Relaxed structures from a DFT study of As on Si's site at the stacking fault on (110) in MoSi2 (I4/mmm)

They can include metastable forms and reference structures, such as a clean host or a free molecule. Learned potentials proposed many of the starting structures, and made any amorphous part.

A guest at one site (AsMo44Si87), relaxed in r2SCAN:
132
Lattice="9.035 0 0 4.4965 7.8366 0 -2.2587 0 24.8242" pbc="T T T"
Si 1.114 0.646 1.169
Si 5.632 0.646 1.169
Mo 3.383 1.96 1.174
Mo 7.901 1.96 1.175
Si 5.652 3.274 1.169
Si 10.169 3.273 1.17
Si 3.363 4.564 1.169
Si 7.88 4.564 1.17
Mo 5.631 5.878 1.175
Mo 10.149 5.878 1.175
Si 7.9 7.192 1.17
Si 12.417 7.192 1.169
Mo 0 0 3.44
Mo 4.518 0 3.44
Si 2.27 1.315 3.428
Si 6.787 1.315 3.429
Si 4.498 2.606 3.425
Si 9.014 2.605 3.43
Mo 2.248 3.92 3.44
Mo 6.766 3.919 3.44
Si 4.518 5.233 3.43
Si 9.035 5.233 3.429
Si 6.745 6.523 3.43
Si 11.261 6.523 3.43
Si 1.109 0.643 5.683
Si 5.63 0.646 5.69
Mo 3.386 1.963 5.699
Mo 7.9 1.959 5.707
Si 5.655 3.276 5.691
Si 10.171 3.277 5.689
Si 3.361 4.564 5.69
Si 7.877 4.562 5.691
Mo 5.63 5.879 5.708
Mo 10.148 5.878 5.709
Si 7.904 7.193 5.69
Si 12.417 7.192 5.688
Si 2.286 1.324 7.901
Si 9.007 2.616 7.949
Si 6.749 6.515 7.95
Si 11.258 6.524 7.95
Mo -0.001 -0.001 7.976
Mo 4.514 0.005 7.975
Si 6.79 1.312 7.958
Si 4.5 2.61 7.956
Mo 2.249 3.915 7.979
Mo 6.764 3.917 7.977
Si 4.519 5.23 7.957
Si 9.035 5.23 7.957
As 1.151 0.641 10.22
Si 5.656 0.66 10.215
Mo 3.386 1.96 10.219
Mo 7.902 1.96 10.219
Si 1.096 3.326 10.221
Si 5.62 3.272 10.214
Si 3.403 4.56 10.216
Si 7.895 4.566 10.215
Mo 5.633 5.878 10.213
Mo 10.143 5.881 10.219
Si 3.304 7.171 10.207
Si 7.919 7.161 10.214
Si 3.413 0.646 12.447
Si 7.911 0.646 12.447
Mo 1.124 1.959 12.424
Mo 5.642 1.96 12.43
Si 3.365 3.271 12.439
Si 7.878 3.271 12.437
Si 5.648 4.558 12.436
Si 10.169 4.57 12.449
Mo 3.377 5.877 12.429
Mo 7.882 5.88 12.433
Si 10.128 7.191 12.439
Si 5.611 7.152 12.504
Si 0.013 1.314 14.691
Si 4.53 1.312 14.693
Si 2.238 2.604 14.691
Si 6.753 2.606 14.69
Mo 4.505 3.916 14.674
Mo 9.024 3.917 14.669
Si 2.26 5.228 14.693
Si 6.776 5.226 14.694
Si 4.479 6.52 14.707
Si 9.002 6.524 14.693
Mo 6.757 7.836 14.679
Mo 11.272 7.835 14.671
Mo 1.124 1.959 16.94
Mo 5.642 1.958 16.94
Mo 3.372 5.877 16.942
Mo 7.89 5.876 16.94
Si -1.147 0.644 16.954
Si 3.372 0.644 16.958
Si 3.395 3.273 16.954
Si 7.913 3.274 16.954
Si 1.101 4.561 16.954
Si 5.619 4.561 16.955
Si 5.644 7.192 16.957
Si 10.161 7.192 16.955
Mo 2.259 0 19.207
Mo 6.776 0 19.207
Si 0.011 1.314 19.214
Si 4.529 1.314 19.215
Si 2.237 2.604 19.214
Si 6.755 2.604 19.214
Mo 4.507 3.918 19.206
Mo 9.024 3.918 19.207
Si 2.258 5.232 19.215
Si 6.777 5.232 19.214
Si 4.486 6.522 19.215
Si 9.003 6.522 19.214
Si -1.144 0.645 21.474
Si 3.373 0.646 21.475
Mo 1.124 1.959 21.471
Mo 5.641 1.959 21.471
Si 3.393 3.273 21.475
Si 7.91 3.273 21.474
Si 1.104 4.564 21.475
Si 5.621 4.564 21.474
Mo 3.372 5.877 21.471
Mo 7.89 5.878 21.471
Si 5.641 7.191 21.475
Si 10.158 7.191 21.475
Mo 2.259 0 23.735
Mo 6.776 0 23.735
Si 0.01 1.314 23.734
Si 4.528 1.314 23.734
Si 2.238 2.605 23.734
Si 6.756 2.605 23.734
Mo 4.507 3.919 23.735
Mo 9.024 3.919 23.735
Si 2.258 5.233 23.734
Si 6.776 5.233 23.734
Si 4.486 6.523 23.734
Si 9.004 6.523 23.734

A guest at one site (AsMo44Si87), relaxed in r2SCAN:
132
Lattice="9.035 0 0 4.4965 7.8366 0 -2.2587 0 24.8242" pbc="T T T"
Si 1.114 0.645 1.167
Si 5.632 0.645 1.167
Mo 3.382 1.959 1.175
Mo 7.901 1.959 1.175
Si 5.652 3.273 1.166
Si 10.169 3.273 1.167
Si 3.362 4.563 1.167
Si 7.882 4.564 1.163
Mo 5.631 5.877 1.175
Mo 10.149 5.877 1.175
Si 7.899 7.191 1.167
Si 12.417 7.191 1.167
Mo 4.516 0 3.441
Si 2.266 1.312 3.425
Si 6.788 1.313 3.427
Si 4.493 2.602 3.423
Si 9.014 2.604 3.428
Mo 2.248 3.916 3.441
Mo 6.769 3.92 3.434
Si 4.517 5.233 3.427
Si 9.035 5.232 3.43
Si 6.745 6.522 3.428
Si 11.261 6.521 3.429
Mo 4.495 7.835 3.442
Si 5.671 3.284 5.638
Si 1.11 0.642 5.687
Si 5.634 0.633 5.685
Mo 3.381 1.958 5.707
Mo 7.897 1.959 5.709
Si 10.17 3.273 5.693
Si 3.353 4.571 5.684
Si 7.88 4.563 5.698
Mo 5.63 5.874 5.709
Mo 10.146 5.875 5.709
Si 7.901 7.192 5.693
Si 12.418 7.192 5.692
Mo 4.517 0.002 7.976
Si 2.219 1.282 7.964
Si 6.829 1.277 7.965
As 4.496 2.607 7.964
Si 9.006 2.619 7.963
Mo 2.249 3.916 7.977
Mo 6.772 3.922 7.974
Si 9.029 5.227 7.963
Si 4.508 5.285 7.962
Si 6.752 6.512 7.964
Si 11.251 6.52 7.964
Mo 4.494 7.835 7.976
Si 1.142 0.645 10.227
Si 5.665 0.64 10.231
Mo 3.384 1.96 10.213
Mo 7.895 1.961 10.218
Si 1.102 3.272 10.221
Si 3.386 4.572 10.23
Si 7.912 4.569 10.215
Mo 5.632 5.874 10.216
Mo 10.148 5.877 10.215
Si 3.352 7.19 10.223
Si 7.871 7.188 10.222
Si 5.65 3.288 10.282
Si 3.403 0.648 12.441
Si 7.921 0.648 12.442
Mo 1.126 1.959 12.428
Mo 5.641 1.957 12.439
Si 3.365 3.267 12.44
Si 7.881 3.273 12.44
Si 10.169 4.566 12.439
Mo 3.373 5.878 12.43
Mo 7.89 5.878 12.431
Si 5.613 7.189 12.44
Si 10.128 7.186 12.442
Si 5.651 4.576 12.458
Mo 2.258 0 14.673
Mo 6.777 0 14.673
Si 0.013 1.312 14.689
Si 4.529 1.311 14.692
Si 2.236 2.607 14.689
Si 6.755 2.607 14.691
Mo 4.507 3.919 14.674
Mo 9.025 3.918 14.672
Si 2.261 5.23 14.689
Si 6.78 5.231 14.693
Si 4.484 6.526 14.69
Si 9.002 6.525 14.689
Mo 1.124 1.959 16.941
Mo 5.642 1.959 16.941
Mo 3.373 5.877 16.941
Mo 7.891 5.878 16.941
Si -1.146 0.644 16.951
Si 3.371 0.644 16.951
Si 3.395 3.274 16.952
Si 7.913 3.275 16.951
Si 1.102 4.562 16.951
Si 5.619 4.562 16.952
Si 5.643 7.193 16.951
Si 10.161 7.193 16.951
Mo 2.259 0 19.206
Mo 6.776 0 19.206
Si 0.011 1.315 19.211
Si 4.528 1.314 19.211
Si 2.238 2.604 19.211
Si 6.755 2.604 19.211
Mo 4.507 3.919 19.206
Mo 9.025 3.919 19.206
Si 2.259 5.233 19.211
Si 6.777 5.233 19.211
Si 4.486 6.523 19.211
Si 9.004 6.523 19.211
Si -1.144 0.646 21.472
Si 3.373 0.646 21.472
Mo 1.124 1.959 21.471
Mo 5.642 1.959 21.471
Si 3.393 3.273 21.471
Si 7.91 3.273 21.472
Si 1.104 4.564 21.472
Si 5.621 4.564 21.471
Mo 3.372 5.878 21.471
Mo 7.89 5.878 21.471
Si 5.641 7.191 21.472
Si 10.158 7.191 21.472
Mo 2.259 0 23.735
Mo 6.776 0 23.735
Si 0.01 1.314 23.731
Si 4.527 1.314 23.732
Si 2.238 2.604 23.731
Si 6.756 2.604 23.731
Mo 4.507 3.918 23.734
Mo 9.024 3.918 23.735
Si 2.258 5.232 23.732
Si 6.776 5.232 23.731
Si 4.486 6.523 23.731
Si 9.004 6.523 23.732

A guest at one site (AsMo44Si87), relaxed in r2SCAN:
132
Lattice="9.035 0 0 4.4965 7.8366 0 -2.2587 0 24.8242" pbc="T T T"
Si 1.111 0.643 1.161
Si 5.632 0.646 1.166
Mo 3.386 1.961 1.169
Mo 7.9 1.957 1.176
Si 5.652 3.273 1.167
Si 10.169 3.274 1.164
Si 3.363 4.564 1.166
Si 7.879 4.563 1.166
Mo 5.63 5.878 1.176
Mo 10.148 5.877 1.177
Si 7.901 7.19 1.164
Si 12.414 7.189 1.162
Mo 0 0 3.444
Mo 4.515 0.001 3.443
Si 2.287 1.324 3.378
Si 6.786 1.314 3.43
Si 4.499 2.605 3.436
Si 9.008 2.613 3.422
Mo 2.248 3.915 3.443
Mo 6.764 3.917 3.444
Si 4.517 5.232 3.431
Si 9.035 5.232 3.43
Si 6.75 6.512 3.422
Si 11.26 6.521 3.425
As 1.111 0.643 5.7
Si 5.624 0.657 5.7
Mo 3.389 1.962 5.708
Mo 7.901 1.957 5.707
Si 5.647 3.27 5.7
Si 10.162 3.329 5.701
Si 3.369 4.55 5.7
Si 7.869 4.557 5.7
Mo 5.63 5.879 5.707
Mo 10.148 5.876 5.707
Si 7.945 7.157 5.701
Si 12.367 7.162 5.698
Mo 0.003 0 7.973
Mo 4.516 0 7.974
Si 2.289 1.321 8.02
Si 6.789 1.311 7.97
Si 4.498 2.608 7.966
Si 9.007 2.615 7.979
Mo 2.248 3.915 7.975
Mo 6.765 3.917 7.973
Si 4.519 5.23 7.971
Si 9.037 5.229 7.971
Si 6.749 6.515 7.978
Si 11.26 6.524 7.975
Si 1.139 0.645 10.229
Si 5.661 0.648 10.223
Mo 3.387 1.961 10.225
Mo 7.901 1.957 10.217
Si 1.106 3.272 10.226
Si 5.623 3.271 10.222
Si 3.392 4.566 10.224
Si 7.908 4.564 10.223
Mo 5.63 5.879 10.217
Mo 10.148 5.877 10.217
Si 3.35 7.188 10.228
Si 7.873 7.189 10.225
Si 3.403 0.648 12.441
Si 7.92 0.649 12.44
Mo 1.123 1.96 12.432
Mo 5.642 1.959 12.431
Si 3.363 3.273 12.441
Si 7.881 3.27 12.438
Si 5.651 4.566 12.438
Si 10.168 4.567 12.439
Mo 3.372 5.878 12.431
Mo 7.889 5.877 12.43
Si 5.611 7.188 12.44
Si 10.129 7.189 12.438
Mo 2.259 0 14.672
Mo 6.776 0 14.672
Si 0.012 1.312 14.687
Si 4.53 1.312 14.687
Si 2.236 2.607 14.687
Si 6.753 2.607 14.687
Mo 4.507 3.919 14.672
Mo 9.024 3.919 14.672
Si 2.26 5.231 14.688
Si 6.778 5.23 14.687
Si 4.484 6.525 14.687
Si 9.001 6.525 14.687
Si -1.147 0.644 16.948
Si 3.371 0.644 16.948
Mo 1.124 1.959 16.94
Mo 5.642 1.959 16.94
Si 3.395 3.275 16.948
Si 7.912 3.275 16.948
Si 1.101 4.563 16.948
Si 5.619 4.563 16.948
Mo 3.372 5.878 16.94
Mo 7.89 5.878 16.94
Si 5.643 7.193 16.948
Si 10.161 7.193 16.948
Mo 2.259 0 19.206
Mo 6.776 0 19.206
Si 0.011 1.315 19.208
Si 4.528 1.315 19.208
Si 2.238 2.604 19.208
Si 6.755 2.604 19.208
Mo 4.507 3.919 19.206
Mo 9.024 3.919 19.206
Si 2.259 5.233 19.208
Si 6.776 5.233 19.209
Si 4.486 6.523 19.208
Si 9.003 6.523 19.208
Si -1.144 0.646 21.468
Si 3.373 0.646 21.469
Mo 1.124 1.96 21.47
Mo 5.642 1.959 21.471
Si 3.393 3.273 21.468
Si 7.91 3.273 21.469
Si 1.104 4.564 21.469
Si 5.621 4.564 21.469
Mo 3.372 5.878 21.471
Mo 7.89 5.878 21.47
Si 5.641 7.191 21.469
Si 10.158 7.191 21.469
Mo 2.259 0 23.735
Mo 6.776 0 23.735
Si 0.01 1.314 23.728
Si 4.527 1.314 23.729
Si 2.24 2.605 23.725
Si 6.756 2.605 23.729
Mo 4.507 3.919 23.736
Mo 9.024 3.919 23.735
Si 2.258 5.232 23.729
Si 6.775 5.232 23.729
Si 4.486 6.523 23.729
Si 9.003 6.522 23.729

A guest at one site (AsMo44Si87), relaxed in r2SCAN:
132
Lattice="9.035 0 0 4.4965 7.8366 0 -2.2587 0 24.8242" pbc="T T T"
As 1.115 0.644 1.175
Si 5.627 0.658 1.174
Mo 3.39 1.962 1.176
Mo 7.903 1.957 1.176
Si 5.645 3.269 1.174
Si 10.16 3.327 1.175
Si 3.371 4.552 1.174
Si 7.871 4.558 1.174
Mo 5.631 5.879 1.176
Mo 10.148 5.876 1.176
Si 7.943 7.156 1.175
Si 12.366 7.161 1.174
Mo 0.001 0 3.438
Mo 4.515 0.001 3.439
Si 6.787 1.314 3.444
Si 4.5 2.605 3.439
Mo 2.248 3.915 3.439
Mo 6.764 3.917 3.439
Si 4.518 5.232 3.444
Si 9.035 5.232 3.445
Si 11.261 6.521 3.449
Si 2.288 1.325 3.496
Si 9.008 2.613 3.453
Si 6.75 6.512 3.454
Si 1.109 0.642 5.714
Si 5.63 0.644 5.709
Mo 3.386 1.961 5.714
Mo 7.9 1.957 5.707
Si 5.654 3.274 5.708
Si 10.172 3.275 5.711
Si 3.361 4.562 5.709
Si 7.877 4.561 5.709
Mo 5.63 5.878 5.707
Mo 10.148 5.877 5.706
Si 7.903 7.192 5.711
Si 12.416 7.191 5.713
Mo 0 0 7.976
Mo 4.518 0 7.976
Si 2.272 1.312 7.972
Si 6.789 1.312 7.971
Si 4.497 2.608 7.974
Si 9.013 2.607 7.97
Mo 2.249 3.919 7.976
Mo 6.767 3.919 7.976
Si 4.52 5.23 7.971
Si 9.037 5.23 7.971
Si 6.743 6.525 7.97
Si 11.26 6.525 7.971
Si 1.144 0.648 10.22
Si 5.661 0.648 10.219
Mo 3.383 1.96 10.219
Mo 7.901 1.96 10.218
Si 1.105 3.271 10.219
Si 5.623 3.271 10.22
Si 3.392 4.566 10.219
Si 7.91 4.566 10.219
Mo 5.632 5.878 10.218
Mo 10.149 5.878 10.218
Si 3.353 7.189 10.219
Si 7.871 7.189 10.219
Si 3.402 0.648 12.434
Si 7.919 0.648 12.433
Mo 1.123 1.959 12.43
Mo 5.641 1.959 12.43
Si 3.363 3.271 12.433
Si 7.88 3.271 12.433
Si 5.65 4.567 12.434
Si 10.168 4.566 12.433
Mo 3.372 5.878 12.43
Mo 7.889 5.877 12.43
Si 5.611 7.189 12.433
Si 10.128 7.189 12.433
Mo 2.258 0 14.671
Mo 6.775 0 14.671
Si 0.012 1.312 14.681
Si 4.529 1.312 14.682
Si 2.235 2.607 14.681
Si 6.753 2.607 14.682
Mo 4.506 3.919 14.671
Mo 9.024 3.919 14.671
Si 2.26 5.23 14.682
Si 6.777 5.23 14.682
Si 4.483 6.525 14.682
Si 9.001 6.525 14.682
Si -1.147 0.644 16.942
Si 3.37 0.644 16.942
Mo 1.124 1.959 16.939
Mo 5.641 1.959 16.939
Si 3.395 3.275 16.942
Si 7.912 3.275 16.943
Si 1.101 4.563 16.942
Si 5.619 4.563 16.943
Mo 3.372 5.878 16.939
Mo 7.889 5.878 16.939
Si 5.643 7.193 16.943
Si 10.16 7.193 16.942
Mo 2.259 0 19.205
Mo 6.776 0 19.205
Si 0.011 1.315 19.202
Si 4.528 1.315 19.203
Si 2.239 2.605 19.199
Si 6.755 2.604 19.203
Mo 4.507 3.919 19.206
Mo 9.024 3.919 19.205
Si 2.259 5.232 19.203
Si 6.776 5.233 19.203
Si 4.486 6.522 19.203
Si 9.002 6.522 19.203
Si -1.148 0.643 21.46
Si 3.374 0.646 21.464
Mo 1.127 1.961 21.465
Mo 5.641 1.957 21.472
Si 3.393 3.273 21.466
Si 7.91 3.274 21.463
Si 1.104 4.564 21.464
Si 5.62 4.563 21.465
Mo 3.371 5.878 21.472
Mo 7.889 5.877 21.472
Si 5.642 7.191 21.463
Si 10.155 7.189 21.461
Mo 2.256 0.001 23.738
Mo 6.777 0 23.739
Si 0.028 1.324 23.677
Si 4.527 1.313 23.729
Si 2.241 2.606 23.734
Si 6.75 2.614 23.72
Mo 4.505 3.917 23.738
Mo 9.024 3.915 23.738
Si 2.258 5.232 23.729
Si 6.776 5.232 23.728
Si 4.492 6.512 23.72
Si 9.003 6.522 23.724

A guest at one site (AsMo44Si87), relaxed in r2SCAN:
132
Lattice="9.035 0 0 4.4965 7.8366 0 -2.2587 0 24.8242" pbc="T T T"
Si 1.113 0.645 1.186
Si 5.637 0.635 1.19
Mo 3.384 1.96 1.173
Mo 7.898 1.96 1.174
Si 5.669 3.283 1.234
Si 10.168 3.273 1.181
Si 3.356 4.573 1.19
Si 7.883 4.565 1.176
Mo 5.631 5.874 1.174
Mo 10.147 5.876 1.173
Si 7.899 7.191 1.181
Si 12.417 7.191 1.182
Mo -0.001 0 3.44
Mo 4.516 0.001 3.441
Si 2.266 1.312 3.45
Si 6.788 1.314 3.447
Si 9.014 2.605 3.446
Mo 2.248 3.917 3.441
Mo 6.769 3.92 3.447
Si 4.518 5.234 3.447
Si 9.035 5.233 3.445
Si 6.745 6.522 3.446
Si 11.261 6.522 3.445
Si 4.493 2.602 3.451
Si 1.112 0.644 5.708
Si 5.63 0.644 5.707
Mo 3.383 1.959 5.708
Mo 7.901 1.959 5.708
Si 5.654 3.275 5.708
Si 10.171 3.274 5.707
Si 3.36 4.562 5.707
Si 7.88 4.563 5.711
Mo 5.631 5.878 5.708
Mo 10.149 5.878 5.707
Si 7.902 7.192 5.707
Si 12.419 7.193 5.707
Mo 0.001 0 7.976
Mo 4.518 0 7.976
Si 2.271 1.311 7.968
Si 6.789 1.312 7.968
Si 4.495 2.607 7.968
Si 9.013 2.606 7.968
Mo 2.249 3.918 7.976
Mo 6.766 3.918 7.977
Si 4.52 5.23 7.968
Si 9.038 5.23 7.969
Si 6.743 6.525 7.968
Si 11.261 6.525 7.968
Si 1.144 0.647 10.217
Si 5.662 0.647 10.217
Mo 3.384 1.959 10.218
Mo 7.901 1.959 10.218
Si 1.105 3.271 10.216
Si 5.623 3.271 10.217
Si 3.392 4.566 10.216
Si 7.91 4.566 10.217
Mo 5.632 5.877 10.218
Mo 10.149 5.878 10.218
Si 3.353 7.189 10.216
Si 7.871 7.189 10.216
Si 3.402 0.648 12.431
Si 7.92 0.648 12.431
Mo 1.124 1.959 12.429
Mo 5.641 1.959 12.429
Si 3.363 3.271 12.43
Si 7.881 3.271 12.431
Si 5.65 4.566 12.431
Si 10.168 4.566 12.431
Mo 3.372 5.877 12.429
Mo 7.89 5.877 12.429
Si 5.611 7.189 12.43
Si 10.129 7.189 12.431
Mo 2.258 0 14.671
Mo 6.776 0 14.671
Si 0.012 1.312 14.679
Si 4.53 1.312 14.679
Si 2.236 2.607 14.679
Si 6.753 2.607 14.679
Mo 4.507 3.919 14.67
Mo 9.024 3.918 14.671
Si 2.26 5.23 14.679
Si 6.778 5.23 14.678
Si 4.484 6.525 14.679
Si 9.001 6.525 14.679
Si -1.147 0.644 16.939
Si 3.371 0.644 16.94
Mo 1.124 1.959 16.939
Mo 5.642 1.959 16.939
Si 3.395 3.275 16.939
Si 7.912 3.274 16.94
Si 1.101 4.562 16.94
Si 5.621 4.563 16.936
Mo 3.372 5.878 16.939
Mo 7.89 5.878 16.94
Si 5.643 7.192 16.94
Si 10.161 7.193 16.94
Mo 2.257 0.001 19.206
Mo 6.775 0 19.207
Si 0.008 1.312 19.198
Si 4.529 1.314 19.2
Si 2.234 2.602 19.196
Si 6.755 2.605 19.201
Mo 4.51 3.92 19.2
Mo 9.024 3.917 19.206
Si 2.259 5.234 19.2
Si 6.777 5.233 19.203
Si 4.486 6.522 19.201
Si 9.002 6.522 19.202
Si 3.41 3.283 21.414
Si -1.146 0.645 21.461
Si 3.378 0.635 21.457
Mo 1.125 1.96 21.474
Mo 5.638 1.96 21.473
Si 7.91 3.273 21.466
Si 1.097 4.573 21.457
Si 5.624 4.565 21.471
Mo 3.372 5.874 21.473
Mo 7.888 5.876 21.474
Si 5.64 7.191 21.466
Si 10.158 7.191 21.465
Mo 2.258 0.002 23.736
Mo 6.775 -0.001 23.736
Si -0.042 1.284 23.736
Si 4.57 1.278 23.736
As 2.238 2.604 23.736
Si 6.75 2.617 23.736
Mo 4.513 3.922 23.736
Mo 9.026 3.917 23.736
Si 6.769 5.228 23.736
Si 2.248 5.287 23.736
Si 4.495 6.511 23.736
Si 8.995 6.517 23.736
